Relaxed structures from a DFT study of Co on Mo's site in free-standing monolayer 2H-MoTe2

They can include metastable forms and reference structures, such as a clean host or a free molecule. Learned potentials proposed many of the starting structures, and made any amorphous part.

A slab (CoMo35Te72, charge -2, net moment 1 μB), relaxed in r2SCAN+rVV10:
108
Lattice="21.2375 0 0 -10.6187 18.3922 0 0 0 20" pbc="T T F"
Te -1.758 5.166 8.138
Te 5.251 17.333 8.148
Te 3.552 2.046 8.2
Te 7.082 2.027 8.223
Te 10.622 2.04 8.205
Te 14.165 2.028 8.214
Te 17.712 2.033 8.229
Te 1.762 5.146 8.16
Te 5.294 5.116 8.224
Te 8.847 5.107 8.21
Te 12.4 5.105 8.215
Te 15.955 5.112 8.225
Te -3.536 8.194 8.204
Te 0.004 8.183 8.228
Te 3.54 8.189 8.2
Te 7.079 8.177 8.207
Te 10.623 8.178 8.211
Te 14.166 8.176 8.204
Te -5.295 11.238 8.201
Te -1.763 11.246 8.196
Te 1.764 11.244 8.199
Te 5.3 11.236 8.202
Te 8.844 11.248 8.215
Te 12.403 11.251 8.223
Te -7.046 14.296 8.168
Te -3.533 14.303 8.226
Te -0.002 14.297 8.198
Te 3.526 14.295 8.215
Te 7.049 14.295 8.187
Te 10.619 14.304 8.195
Te -5.267 17.345 8.155
Te -1.757 17.361 8.198
Te 1.754 17.361 8.206
Te 8.835 17.381 8.323
Te -0.003 1.947 8.427
Te -8.876 17.404 8.377
Mo 3.723 0.011 10
Mo 5.31 3.062 10
Mo 8.86 3.061 10
Mo 12.39 3.054 10
Mo 15.927 3.058 10
Mo 1.872 3.199 10
Mo -1.832 3.251 10
Mo -0.006 6.114 10
Mo 7.081 6.139 10
Mo 10.621 6.13 10
Mo 14.17 6.141 10
Mo -3.488 6.165 10
Mo 3.5 6.166 10
Mo -5.307 9.203 10
Mo -1.778 9.222 10
Mo 1.786 9.218 10
Mo 5.306 9.2 10
Mo 8.847 9.198 10
Mo 12.401 9.193 10
Mo -3.526 12.244 10
Mo 3.529 12.247 9.999
Mo -7.034 12.279 10
Mo -0.002 12.262 10
Mo 7.049 12.265 9.999
Mo 10.616 12.272 9.999
Mo 8.812 15.224 9.999
Mo 12.446 15.197 9.999
Mo -5.319 15.34 10
Mo -1.747 15.328 10
Mo 1.75 15.318 10
Mo 5.294 15.333 9.999
Co 10.552 18.247 9.999
Mo -3.525 18.341 10
Mo 6.898 18.346 9.999
Mo -0.005 18.388 10
Mo 3.529 18.352 9.999
Te -0.003 1.946 11.571
Te -8.877 17.404 11.621
Te 8.835 17.38 11.675
Te 3.552 2.046 11.801
Te 7.082 2.027 11.778
Te 10.622 2.04 11.795
Te 14.165 2.028 11.785
Te 17.712 2.032 11.77
Te 1.762 5.146 11.84
Te 5.294 5.116 11.776
Te 8.847 5.107 11.79
Te 12.4 5.105 11.786
Te 15.955 5.112 11.775
Te -3.536 8.194 11.797
Te 0.004 8.183 11.772
Te 3.54 8.189 11.8
Te 7.079 8.177 11.793
Te 10.623 8.178 11.789
Te 14.166 8.176 11.796
Te -5.295 11.238 11.799
Te -1.762 11.246 11.804
Te 1.764 11.244 11.8
Te 5.3 11.237 11.797
Te 8.843 11.248 11.784
Te 12.402 11.251 11.776
Te -7.046 14.296 11.831
Te -3.533 14.303 11.774
Te -0.001 14.297 11.802
Te 3.527 14.295 11.783
Te 7.05 14.296 11.811
Te 10.619 14.305 11.803
Te -5.267 17.345 11.845
Te 5.251 17.333 11.85
Te -1.757 17.361 11.802
Te 1.755 17.361 11.794
Te -1.757 5.166 11.862

A slab (CoMo35Te72, charge -2, net moment 5 μB), relaxed in r2SCAN+rVV10:
108
Lattice="21.2375 0 0 -10.6187 18.3922 0 0 0 20" pbc="T T F"
Te -1.754 5.167 8.137
Te 1.755 5.169 8.137
Te -5.223 17.328 8.132
Te 5.223 17.327 8.134
Te 7.081 2.032 8.208
Te 10.619 2.042 8.202
Te 14.158 2.031 8.208
Te 5.292 5.105 8.214
Te 8.842 5.109 8.216
Te 12.396 5.109 8.216
Te 15.946 5.104 8.213
Te -3.543 8.182 8.213
Te 0 8.192 8.216
Te 3.543 8.183 8.213
Te 7.08 8.181 8.206
Te 10.619 8.183 8.207
Te 14.157 8.181 8.205
Te -5.303 11.242 8.198
Te -1.765 11.241 8.199
Te 1.765 11.241 8.199
Te 5.302 11.241 8.198
Te 8.846 11.26 8.218
Te 12.391 11.26 8.218
Te -7.06 14.316 8.212
Te -3.522 14.288 8.21
Te 0 14.293 8.197
Te 3.521 14.287 8.211
Te 7.058 14.314 8.212
Te 10.618 14.337 8.197
Te -1.753 17.359 8.207
Te 1.753 17.358 8.207
Te 3.514 2.017 8.263
Te 17.726 2.014 8.264
Te -8.797 17.404 8.271
Te 8.79 17.396 8.264
Te 0.003 1.942 8.375
Mo 10.619 0 9.999
Mo 5.332 3.066 10
Mo 8.853 3.054 9.999
Mo 12.385 3.054 9.999
Mo 15.907 3.065 10
Mo -1.782 3.252 10
Mo 1.785 3.255 10
Mo -3.505 6.135 9.999
Mo 0 6.141 10
Mo 3.505 6.137 10
Mo 7.066 6.141 9.999
Mo 10.619 6.139 9.999
Mo 14.173 6.141 9.999
Mo -5.315 9.207 9.999
Mo -1.774 9.215 9.999
Mo 1.773 9.215 10
Mo 5.315 9.207 10
Mo 8.85 9.201 10
Mo 12.388 9.202 10
Mo -3.53 12.244 10
Mo 3.529 12.243 10
Mo -7.05 12.264 10
Mo -0.001 12.26 10
Mo 7.048 12.262 10.001
Mo 10.619 12.293 10.001
Mo -5.266 15.341 10
Mo -1.75 15.311 9.999
Mo 1.75 15.31 10
Mo 5.266 15.34 10.001
Mo 8.834 15.291 10.002
Mo 12.4 15.293 10.001
Mo -6.871 18.283 10
Mo 6.874 18.281 10.001
Co 10.629 18.302 10.001
Mo -3.523 18.364 10
Mo 3.522 18.364 10
Te 0.003 1.943 11.626
Te 3.514 2.017 11.737
Te 17.726 2.015 11.737
Te -8.797 17.405 11.73
Te 8.79 17.396 11.739
Te 7.081 2.032 11.791
Te 10.619 2.042 11.796
Te 14.158 2.032 11.792
Te 5.292 5.105 11.785
Te 8.842 5.109 11.783
Te 12.396 5.109 11.783
Te 15.946 5.104 11.785
Te -3.543 8.182 11.786
Te 0 8.192 11.783
Te 3.542 8.183 11.787
Te 7.08 8.181 11.794
Te 10.619 8.183 11.793
Te 14.158 8.181 11.793
Te -5.303 11.241 11.801
Te -1.766 11.241 11.8
Te 1.764 11.241 11.801
Te 5.301 11.24 11.802
Te 8.846 11.259 11.783
Te 12.392 11.259 11.783
Te -7.059 14.316 11.789
Te -3.521 14.287 11.789
Te -0.001 14.293 11.803
Te 3.52 14.287 11.79
Te 7.058 14.314 11.791
Te 10.618 14.336 11.806
Te -1.753 17.359 11.792
Te 1.753 17.358 11.793
Te -1.754 5.168 11.862
Te 1.755 5.17 11.863
Te -5.222 17.328 11.868
Te 5.222 17.328 11.868

A slab (CoMo35Te72, charge -2, net moment 1 μB), relaxed in HSE06:
108
Lattice="21.0747 0 0 -10.5374 18.2512 0 0 0 20" pbc="T T F"
Te -1.746 5.145 8.144
Te 1.745 5.146 8.142
Te 5.206 17.192 8.148
Te 3.506 2.024 8.244
Te 7.026 2.013 8.222
Te 10.538 2.025 8.21
Te 14.05 2.009 8.225
Te 17.566 2.022 8.241
Te 5.249 5.077 8.229
Te 8.775 5.066 8.222
Te 12.301 5.066 8.221
Te 15.826 5.077 8.23
Te -3.513 8.133 8.208
Te -0.001 8.134 8.231
Te 3.512 8.131 8.21
Te 7.022 8.111 8.208
Te 10.537 8.115 8.22
Te 14.052 8.112 8.21
Te -5.252 11.145 8.21
Te 5.25 11.142 8.209
Te -1.748 11.159 8.203
Te 1.748 11.158 8.202
Te 8.766 11.161 8.228
Te 12.306 11.16 8.224
Te -6.966 14.168 8.173
Te -3.49 14.181 8.223
Te 0.001 14.185 8.203
Te 3.494 14.183 8.229
Te 6.961 14.164 8.157
Te 10.537 14.194 8.23
Te -5.195 17.193 8.154
Te -1.735 17.227 8.212
Te 1.741 17.227 8.209
Te -8.747 17.231 8.329
Te -0.003 1.976 8.423
Te 8.772 17.232 8.354
Mo 10.541 -0.001 10
Mo 5.285 3.044 10
Mo 8.787 3.03 10
Mo 12.288 3.031 10
Mo 15.793 3.043 10
Mo -1.827 3.251 10
Mo 1.82 3.255 10
Mo -3.471 6.125 10
Mo 0 6.09 10
Mo 3.471 6.121 10
Mo 7.018 6.096 10
Mo 10.539 6.082 10
Mo 14.056 6.095 10
Mo -5.268 9.127 10
Mo 5.27 9.124 10
Mo 8.768 9.121 10
Mo 12.304 9.124 10
Mo -1.769 9.153 10
Mo 1.767 9.154 10
Mo -3.494 12.149 10
Mo 3.494 12.144 10
Mo -6.981 12.169 10
Mo 0.002 12.167 10
Mo 6.973 12.174 10
Mo 10.539 12.157 10
Mo -8.677 15.084 10
Mo 8.658 15.051 10
Mo -5.245 15.203 10
Mo -1.73 15.2 10
Mo 1.73 15.204 10
Mo 5.259 15.206 10
Co 10.573 18.118 10
Mo -6.824 18.196 10
Mo -3.49 18.212 10
Mo 3.498 18.203 10
Mo 6.818 18.2 10
Te -0.003 1.976 11.577
Te 8.772 17.232 11.646
Te -8.747 17.231 11.671
Te 3.506 2.024 11.756
Te 7.026 2.013 11.779
Te 10.538 2.025 11.79
Te 14.05 2.009 11.776
Te 17.566 2.022 11.759
Te 5.249 5.077 11.771
Te 8.775 5.066 11.778
Te 12.301 5.066 11.78
Te 15.826 5.077 11.77
Te -3.513 8.133 11.792
Te -0.001 8.134 11.769
Te 3.512 8.131 11.79
Te 7.022 8.112 11.792
Te 10.537 8.115 11.78
Te 14.052 8.112 11.79
Te -5.252 11.145 11.791
Te 5.25 11.142 11.792
Te -1.748 11.159 11.797
Te 1.748 11.158 11.799
Te 8.766 11.161 11.772
Te 12.306 11.16 11.776
Te -6.966 14.168 11.827
Te -3.49 14.181 11.777
Te 0.001 14.185 11.797
Te 3.494 14.183 11.771
Te 6.961 14.164 11.843
Te 10.537 14.194 11.77
Te -5.195 17.193 11.846
Te -1.735 17.227 11.789
Te 1.741 17.227 11.791
Te -1.746 5.145 11.856
Te 1.745 5.146 11.858
Te 5.206 17.192 11.852

A slab (CoMo35Te72, charge -2, net moment 3 μB), relaxed in HSE06:
108
Lattice="21.0747 0 0 -10.5374 18.2512 0 0 0 20" pbc="T T F"
Te -1.766 5.17 8.04
Te -8.618 17.164 7.995
Te 3.543 2.04 8.08
Te 7.059 2.026 8.127
Te -0.001 2.15 8.066
Te 5.277 5.098 8.128
Te 1.762 5.155 8.073
Te 0.001 8.15 8.143
Te 3.519 8.142 8.139
Te -1.752 11.158 8.143
Te -6.967 14.151 8.085
Te -3.481 14.177 8.142
Te -5.174 17.205 8.066
Te -1.722 17.227 8.138
Te 10.561 2.027 8.156
Te 14.069 2.002 8.19
Te 8.797 5.082 8.154
Te 12.313 5.066 8.18
Te 15.822 5.051 8.175
Te -3.522 8.127 8.162
Te 7.033 8.134 8.162
Te 10.541 8.129 8.173
Te 14.049 8.114 8.161
Te -5.262 11.144 8.153
Te 1.752 11.167 8.158
Te 5.254 11.162 8.172
Te 8.765 11.183 8.195
Te 12.284 11.175 8.18
Te 0.009 14.186 8.154
Te 3.502 14.186 8.203
Te 6.986 14.212 8.222
Te 10.467 14.244 8.23
Te 1.757 17.223 8.181
Te 5.232 17.186 8.173
Te 17.589 1.933 8.275
Te 8.901 17.337 8.53
Co 0.583 0.239 9.648
Mo 1.792 3.147 9.831
Mo -6.901 18.218 9.832
Mo 10.53 0.002 9.947
Mo 8.797 3.044 9.929
Mo 5.287 3.05 9.881
Mo -1.749 3.271 9.892
Mo -3.479 6.093 9.938
Mo -0.014 6.105 9.901
Mo 3.5 6.111 9.909
Mo 7.029 6.094 9.929
Mo 10.545 6.092 9.949
Mo -1.757 9.147 9.935
Mo 1.762 9.14 9.934
Mo 5.26 9.126 9.948
Mo 15.798 9.132 9.947
Mo -6.993 12.18 9.94
Mo -3.501 12.155 9.935
Mo -0.012 12.165 9.946
Mo -8.667 15.134 9.891
Mo -5.244 15.208 9.901
Mo -1.74 15.205 9.933
Mo -3.487 18.231 9.908
Mo 12.301 3.027 9.959
Mo 15.794 3.048 9.976
Mo 14.073 6.097 9.954
Mo 8.78 9.136 9.96
Mo 12.307 9.132 9.954
Mo 3.489 12.146 9.969
Mo 6.973 12.154 9.984
Mo 10.537 12.174 9.975
Mo 1.726 15.191 9.968
Mo 5.212 15.199 10.025
Mo 3.49 18.218 9.983
Mo 8.663 15.133 10.091
Mo 6.831 18.112 10.082
Te -0.026 1.914 11.481
Te -8.817 17.284 11.532
Te 3.498 2.017 11.613
Te 7.015 2.026 11.685
Te 10.531 2.03 11.733
Te 17.638 2.028 11.694
Te 1.744 5.068 11.69
Te 5.256 5.06 11.685
Te 8.778 5.07 11.718
Te 12.307 5.072 11.729
Te 15.835 5.079 11.738
Te -3.508 8.121 11.72
Te 0.004 8.116 11.703
Te 3.503 8.102 11.722
Te 7.021 8.107 11.73
Te 10.543 8.12 11.736
Te 14.056 8.118 11.744
Te 1.731 11.139 11.742
Te -5.258 11.158 11.731
Te -1.761 11.153 11.736
Te 12.314 11.17 11.734
Te -6.974 14.206 11.735
Te -3.509 14.197 11.703
Te -0.026 14.182 11.745
Te 10.588 14.229 11.742
Te -5.255 17.233 11.696
Te -1.764 17.234 11.721
Te 14.055 2.019 11.756
Te -1.725 5.137 11.779
Te 5.236 11.124 11.762
Te 8.775 11.164 11.75
Te 6.933 14.13 11.846
Te 3.453 14.159 11.773
Te 1.714 17.226 11.751
Te 5.135 17.182 11.886
Te 8.537 17.11 12.005

A slab (CoMo35Te72, charge -2, net moment 5 μB), relaxed in HSE06:
108
Lattice="21.0747 0 0 -10.5374 18.2512 0 0 0 20" pbc="T T F"
Te -1.741 5.152 8.13
Te 1.741 5.152 8.13
Te -5.164 17.188 8.128
Te 5.163 17.188 8.128
Te 7.028 2.016 8.216
Te 10.537 2.028 8.208
Te 14.047 2.016 8.215
Te 5.251 5.07 8.221
Te 8.773 5.071 8.225
Te 12.301 5.071 8.225
Te 15.824 5.07 8.221
Te -3.518 8.126 8.22
Te -0.001 8.14 8.222
Te 3.518 8.126 8.22
Te 7.027 8.12 8.212
Te 10.537 8.12 8.213
Te 14.047 8.12 8.212
Te -5.26 11.154 8.202
Te -1.751 11.157 8.205
Te 1.75 11.157 8.205
Te 5.258 11.153 8.202
Te 8.776 11.172 8.226
Te 12.297 11.172 8.226
Te -6.997 14.198 8.22
Te -3.489 14.174 8.217
Te -0.001 14.183 8.202
Te 3.488 14.174 8.216
Te 6.995 14.197 8.22
Te 10.536 14.225 8.204
Te -1.735 17.225 8.215
Te 1.734 17.225 8.215
Te 8.685 17.246 8.248
Te 3.482 1.999 8.286
Te 17.593 1.998 8.287
Te -8.689 17.248 8.251
Te 0 1.952 8.388
Mo 10.537 0.004 10
Mo 8.787 3.029 10
Mo 12.287 3.029 10
Mo 15.775 3.05 10
Mo 5.3 3.05 10
Mo -1.772 3.277 10
Mo 1.772 3.278 10
Mo -3.477 6.096 10
Mo 0 6.107 10
Mo 3.477 6.096 10
Mo 7.008 6.099 10
Mo 10.537 6.094 10
Mo 14.066 6.099 10
Mo -5.277 9.14 10
Mo -1.761 9.149 10
Mo 1.76 9.149 10
Mo 5.276 9.14 10
Mo 8.783 9.129 10
Mo 12.291 9.129 10
Mo -3.502 12.147 10
Mo 3.501 12.147 10
Mo -6.988 12.162 10
Mo -0.001 12.168 10
Mo 6.986 12.161 10
Mo 10.537 12.198 10
Mo -5.215 15.221 10
Mo -1.734 15.191 10
Mo 1.733 15.191 10
Mo 5.213 15.22 10
Mo 8.76 15.162 10
Mo 12.313 15.163 10
Mo -6.786 18.121 10
Mo 6.786 18.119 10
Co 10.537 18.096 10
Mo -3.49 18.222 10
Mo 3.489 18.222 10
Te 0 1.952 11.612
Te 3.482 1.999 11.714
Te 17.593 1.998 11.713
Te -8.689 17.249 11.748
Te 7.028 2.016 11.784
Te 10.537 2.028 11.792
Te 14.047 2.016 11.785
Te 5.251 5.07 11.779
Te 8.773 5.071 11.775
Te 12.301 5.071 11.774
Te 15.824 5.07 11.779
Te -3.518 8.126 11.779
Te 0 8.14 11.778
Te 3.517 8.126 11.78
Te 7.027 8.12 11.788
Te 10.537 8.12 11.787
Te 14.047 8.12 11.788
Te -5.26 11.154 11.797
Te -1.751 11.157 11.795
Te 1.75 11.157 11.794
Te 5.258 11.153 11.798
Te 8.776 11.172 11.774
Te 12.297 11.172 11.774
Te -6.997 14.198 11.78
Te -3.489 14.174 11.783
Te -0.001 14.183 11.798
Te 3.488 14.174 11.783
Te 6.995 14.197 11.78
Te 10.536 14.225 11.796
Te -1.735 17.225 11.785
Te 1.734 17.225 11.785
Te 8.685 17.246 11.752
Te -1.741 5.152 11.87
Te 1.741 5.152 11.87
Te -5.164 17.188 11.872
Te 5.163 17.188 11.871

A slab (CoMo35Te72, charge -2, net moment 1 μB), relaxed in HSE06:
108
Lattice="21.0747 0 0 -10.5374 18.2512 0 0 0 20" pbc="T T F"
Te -1.744 5.147 8.143
Te 1.748 5.146 8.145
Te -5.205 17.193 8.148
Te 3.51 2.022 8.241
Te 7.026 2.01 8.224
Te 10.538 2.027 8.21
Te 14.05 2.014 8.222
Te 17.57 2.026 8.243
Te 5.25 5.078 8.229
Te 8.775 5.067 8.221
Te 12.301 5.067 8.221
Te 15.827 5.079 8.229
Te -3.51 8.133 8.21
Te 0.003 8.135 8.231
Te 3.514 8.135 8.209
Te 7.024 8.113 8.21
Te 10.539 8.116 8.22
Te 14.054 8.113 8.209
Te -5.249 11.143 8.208
Te 5.253 11.146 8.21
Te -1.746 11.16 8.202
Te 1.749 11.161 8.203
Te 8.77 11.161 8.224
Te 12.311 11.161 8.228
Te -6.959 14.165 8.157
Te -3.492 14.184 8.228
Te 0.001 14.187 8.204
Te 3.492 14.183 8.224
Te 6.968 14.169 8.173
Te 10.54 14.194 8.231
Te -1.74 17.228 8.209
Te 1.737 17.229 8.211
Te 5.198 17.195 8.154
Te 8.75 17.233 8.331
Te 0.005 1.979 8.422
Te -8.771 17.233 8.354
Mo 10.535 0 10
Mo 5.283 3.044 10
Mo 8.788 3.031 10
Mo 12.289 3.032 10
Mo 15.792 3.045 10
Mo -1.819 3.256 10
Mo 1.829 3.253 10
Mo -3.47 6.123 10
Mo 0.002 6.092 10
Mo 3.473 6.126 10
Mo 7.019 6.096 10
Mo 10.538 6.083 10
Mo 14.058 6.097 10
Mo -5.268 9.126 10
Mo 5.27 9.127 10
Mo 8.772 9.125 10
Mo 12.308 9.122 10
Mo -1.765 9.155 10
Mo 1.77 9.156 10
Mo -3.493 12.146 10
Mo 3.495 12.15 10
Mo -6.972 12.176 10
Mo 0.001 12.169 10
Mo 6.982 12.17 10
Mo 10.538 12.158 10
Mo -8.657 15.052 10
Mo 8.679 15.083 10
Mo -5.256 15.207 10
Mo -1.729 15.206 10
Mo 1.732 15.202 10
Mo 5.248 15.205 10
Co 10.504 18.124 10.001
Mo -6.817 18.199 10
Mo -3.497 18.204 10
Mo 3.492 18.213 10
Mo 6.826 18.199 10
Te 0.005 1.979 11.578
Te -8.771 17.233 11.647
Te 8.75 17.233 11.669
Te 3.51 2.022 11.759
Te 7.026 2.01 11.776
Te 10.538 2.027 11.79
Te 14.05 2.014 11.778
Te 17.57 2.026 11.757
Te 5.25 5.078 11.771
Te 8.775 5.067 11.779
Te 12.301 5.067 11.779
Te 15.827 5.079 11.771
Te -3.51 8.133 11.79
Te 0.003 8.135 11.769
Te 3.514 8.135 11.791
Te 7.024 8.113 11.79
Te 10.539 8.116 11.78
Te 14.054 8.113 11.791
Te -5.249 11.143 11.792
Te 5.253 11.145 11.79
Te -1.746 11.16 11.798
Te 1.749 11.161 11.798
Te 8.77 11.16 11.776
Te 12.311 11.161 11.772
Te -6.959 14.165 11.843
Te -3.492 14.184 11.772
Te 0.001 14.187 11.797
Te 3.492 14.183 11.776
Te 6.968 14.169 11.827
Te 10.54 14.194 11.77
Te -1.74 17.228 11.791
Te 1.737 17.229 11.789
Te 5.198 17.195 11.847
Te -1.744 5.147 11.857
Te 1.748 5.147 11.856
Te -5.205 17.193 11.853

A slab (CoMo35Te72, charge +1, net moment 2 μB), relaxed in HSE06:
108
Lattice="21.0747 0 0 -10.5374 18.2512 0 0 0 20" pbc="T T F"
Te 3.543 2.035 8.206
Te 7.04 2.027 8.217
Te 10.539 2.034 8.203
Te 14.037 2.026 8.218
Te 17.535 2.036 8.207
Te -1.753 5.1 8.157
Te 1.756 5.099 8.158
Te 5.27 5.084 8.217
Te 8.784 5.075 8.214
Te 12.294 5.075 8.214
Te 15.807 5.084 8.217
Te -3.516 8.116 8.211
Te 0.002 8.104 8.232
Te 3.519 8.117 8.212
Te 7.031 8.116 8.204
Te 10.538 8.117 8.212
Te 14.047 8.116 8.205
Te -5.262 11.147 8.209
Te 5.266 11.149 8.21
Te -1.751 11.151 8.207
Te 1.755 11.152 8.205
Te 8.778 11.157 8.218
Te 12.302 11.156 8.217
Te -6.993 14.182 8.181
Te -3.504 14.191 8.225
Te 0.002 14.189 8.206
Te 3.509 14.191 8.227
Te 6.997 14.184 8.181
Te 10.54 14.191 8.204
Te -5.215 17.216 8.165
Te -1.741 17.237 8.21
Te 1.744 17.237 8.21
Te 5.218 17.216 8.163
Te -8.749 17.253 8.32
Te 8.754 17.257 8.325
Te 0 1.96 8.397
Mo 3.673 0.007 10
Mo 10.539 0.013 10
Mo 17.4 0.007 10.001
Mo 8.794 3.042 10
Mo 12.284 3.042 10
Mo 5.286 3.053 10
Mo 15.791 3.054 10
Mo 1.853 3.166 10
Mo 19.224 3.168 10
Mo 0.002 6.038 10
Mo -3.486 6.087 10
Mo 3.488 6.087 10
Mo 7.026 6.098 10
Mo 10.539 6.091 10
Mo 14.05 6.098 10
Mo -1.766 9.131 10
Mo 1.769 9.133 10
Mo 5.281 9.123 10
Mo 8.778 9.128 10
Mo 12.299 9.128 10
Mo 15.799 9.123 10
Mo -7.007 12.178 10
Mo -3.507 12.153 10
Mo 0.003 12.164 10
Mo 3.509 12.152 10.001
Mo 7.012 12.181 10.001
Mo 10.541 12.173 10
Mo -8.731 15.121 10
Mo 8.736 15.119 10.001
Mo -5.277 15.226 10
Mo -1.74 15.212 10
Mo 1.743 15.212 10
Mo 5.283 15.227 10.001
Co 10.543 18.099 10.001
Mo -3.505 18.232 10
Mo 3.509 18.231 10
Te 0 1.96 11.603
Te -8.749 17.253 11.681
Te 8.755 17.257 11.675
Te 3.543 2.035 11.794
Te 7.04 2.027 11.783
Te 10.539 2.034 11.798
Te 14.037 2.027 11.783
Te 17.535 2.036 11.794
Te -1.753 5.1 11.843
Te 1.756 5.099 11.842
Te 5.27 5.084 11.783
Te 8.784 5.075 11.786
Te 12.294 5.075 11.787
Te 15.807 5.084 11.783
Te -3.516 8.116 11.789
Te 0.002 8.104 11.768
Te 3.519 8.117 11.788
Te 7.031 8.116 11.796
Te 10.539 8.117 11.789
Te 14.047 8.116 11.796
Te -5.262 11.147 11.791
Te 5.266 11.148 11.791
Te -1.751 11.151 11.794
Te 1.754 11.151 11.796
Te 8.778 11.157 11.783
Te 12.302 11.156 11.784
Te -6.992 14.182 11.819
Te -3.504 14.191 11.775
Te 0.002 14.189 11.794
Te 3.509 14.191 11.775
Te 6.998 14.184 11.82
Te 10.541 14.191 11.797
Te -5.215 17.216 11.836
Te -1.741 17.237 11.791
Te 1.744 17.237 11.791
Te 5.218 17.216 11.838

A slab (CoMo35Te72, charge +1, net moment 2 μB), relaxed in HSE06:
108
Lattice="21.0747 0 0 -10.5374 18.2512 0 0 0 20" pbc="T T F"
Te 3.541 2.035 8.204
Te 7.038 2.026 8.218
Te 10.537 2.033 8.203
Te 14.035 2.026 8.218
Te 17.531 2.035 8.204
Te -1.756 5.098 8.156
Te 1.754 5.097 8.157
Te 5.268 5.084 8.218
Te 8.781 5.074 8.213
Te 12.292 5.075 8.213
Te 15.805 5.084 8.218
Te -3.518 8.116 8.211
Te 0 8.102 8.234
Te 3.517 8.116 8.211
Te 7.029 8.115 8.204
Te 10.537 8.116 8.212
Te 14.045 8.115 8.204
Te -5.265 11.147 8.21
Te 5.264 11.147 8.21
Te -1.754 11.151 8.206
Te 1.752 11.151 8.206
Te 8.775 11.156 8.217
Te 12.298 11.156 8.217
Te -6.996 14.183 8.182
Te -3.507 14.191 8.226
Te -0.001 14.188 8.206
Te 3.506 14.191 8.225
Te 6.995 14.182 8.182
Te 10.536 14.191 8.203
Te -5.217 17.216 8.163
Te -1.743 17.236 8.209
Te 1.742 17.236 8.209
Te 5.216 17.216 8.163
Te -8.752 17.255 8.322
Te 8.75 17.255 8.322
Te -0.001 1.957 8.402
Mo 3.675 0.009 10
Mo 10.537 0.012 10
Mo 17.399 0.009 10
Mo 8.792 3.042 10
Mo 12.282 3.042 10
Mo 5.283 3.051 10
Mo 15.79 3.053 10
Mo 1.855 3.167 10
Mo 19.218 3.168 10
Mo -0.001 6.032 10
Mo -3.486 6.087 10
Mo 3.485 6.087 10
Mo 7.025 6.097 10
Mo 10.536 6.09 10
Mo 14.048 6.098 10
Mo -1.77 9.131 10
Mo 1.769 9.131 10
Mo 5.278 9.122 10
Mo 8.777 9.127 10
Mo 12.297 9.127 10
Mo 15.795 9.122 10
Mo -7.01 12.178 10
Mo -3.509 12.152 10
Mo -0.001 12.163 10
Mo 3.508 12.152 10
Mo 7.009 12.177 10
Mo 10.537 12.174 10
Mo 8.733 15.121 10
Mo 12.34 15.121 10
Mo -5.281 15.227 10
Mo -1.742 15.211 10
Mo 1.741 15.211 10
Mo 5.279 15.226 10
Co 10.537 18.093 10
Mo -3.507 18.23 10
Mo 3.506 18.23 10
Te -0.002 1.957 11.598
Te -8.752 17.255 11.677
Te 8.75 17.255 11.678
Te 3.541 2.034 11.796
Te 7.038 2.026 11.782
Te 10.537 2.033 11.797
Te 14.035 2.026 11.782
Te 17.531 2.035 11.795
Te -1.756 5.098 11.844
Te 1.754 5.097 11.843
Te 5.268 5.084 11.782
Te 8.781 5.074 11.787
Te 12.292 5.075 11.787
Te 15.805 5.084 11.782
Te -3.518 8.116 11.789
Te 0 8.102 11.766
Te 3.517 8.116 11.789
Te 7.029 8.115 11.796
Te 10.537 8.116 11.788
Te 14.045 8.115 11.796
Te -5.265 11.147 11.79
Te 5.264 11.147 11.79
Te -1.754 11.151 11.794
Te 1.752 11.151 11.794
Te 8.775 11.156 11.783
Te 12.298 11.156 11.783
Te -6.996 14.183 11.818
Te -3.507 14.191 11.774
Te -0.001 14.188 11.794
Te 3.506 14.191 11.774
Te 6.995 14.182 11.818
Te 10.536 14.191 11.797
Te -5.217 17.216 11.837
Te -1.743 17.236 11.791
Te 1.742 17.236 11.79
Te 5.216 17.215 11.836
